Relaxed crystal structures

NaTl2MnF6 (I4/mmm), relaxed in r2SCAN+U:
{"group": "I4/mmm", "cell": {"a": 5.868, "c": 8.789}, "sites": [["Na", "2a", 0, 0, 0], ["Tl", "4d", 0, 0.5, 0.25], ["Mn", "2b", 0, 0, 0.5], ["F", "4e", 0, 0, 0.2594], ["F", "8h", 0.2747, 0.2747, 0]]}

K2MnOF4 (P4/mmm), relaxed in r2SCAN+U:
{"group": "P4/mmm", "cell": {"a": 5.879, "c": 3.624}, "sites": [["K", "2e", 0, 0.5, 0.5], ["Mn", "1a", 0, 0, 0], ["O", "1b", 0, 0, 0.5], ["F", "4j", 0.2232, 0.2232, 0]]}

K2MnOF4 (P4/mmm), relaxed in r2SCANh:
{"group": "P4/mmm", "cell": {"a": 5.876, "c": 3.603}, "sites": [["K", "2e", 0, 0.5, 0.5], ["Mn", "1a", 0, 0, 0], ["O", "1b", 0, 0, 0.5], ["F", "4j", 0.2222, 0.2222, 0]]}

NaMnF4 (P21/c), relaxed in r2SCAN+U:
{"group": "P2_1/c", "cell": {"a": 5.74, "b": 4.896, "c": 5.792, "beta": 108.78}, "sites": [["Mn", "2a", 0, 0, 0], ["Na", "2d", 0.5, 0, 0.5], ["F", "4e", 0.8763, 0.2673, 0.1626], ["F", "4e", 0.3057, 0.155, 0.1144]]}

KMnOF3 (Pmmm), relaxed in r2SCAN+U:
{"group": "Pmmm", "cell": {"a": 3.55, "b": 3.748, "c": 6.182}, "sites": [["K", "1h", 0.5, 0.5, 0.5], ["Mn", "1a", 0, 0, 0], ["O", "1b", 0.5, 0, 0], ["F", "1e", 0, 0.5, 0], ["F", "2q", 0, 0, 0.2981]]}

Na2MnOF4 (P4/m), relaxed in r2SCAN+U:
{"group": "P4/m", "cell": {"a": 5.434, "c": 3.58}, "sites": [["Na", "2f", 0, 0.5, 0.5], ["Mn", "1a", 0, 0, 0], ["O", "1b", 0, 0, 0.5], ["F", "4j", 0.2895, 0.179, 0]]}

Ag2MnOF4 (P4/m), relaxed in r2SCAN+U:
{"group": "P4/m", "cell": {"a": 5.488, "c": 3.621}, "sites": [["Ag", "2f", 0, 0.5, 0.5], ["Mn", "1a", 0, 0, 0], ["O", "1b", 0, 0, 0.5], ["F", "4j", 0.2553, 0.2193, 0]]}

Ba2MnOF5 (Cmmm), relaxed in r2SCAN+U:
{"group": "Cmmm", "cell": {"a": 7.936, "b": 8.331, "c": 3.995}, "sites": [["Ba", "4e", 0.25, 0.25, 0], ["Mn", "2c", 0.5, 0, 0.5], ["O", "2b", 0.5, 0, 0], ["F", "2a", 0, 0, 0], ["F", "4h", 0.2658, 0, 0.5], ["F", "4j", 0, 0.2564, 0.5]]}

Na2MnOF4 (Immm), relaxed in r2SCAN+U:
{"group": "Immm", "cell": {"a": 10.018, "b": 6.235, "c": 3.604}, "sites": [["Mn", "2a", 0, 0, 0], ["O", "2c", 0, 0, 0.5], ["Na", "4f", 0.2419, 0, 0.5], ["F", "8n", 0.137, 0.2007, 0]]}
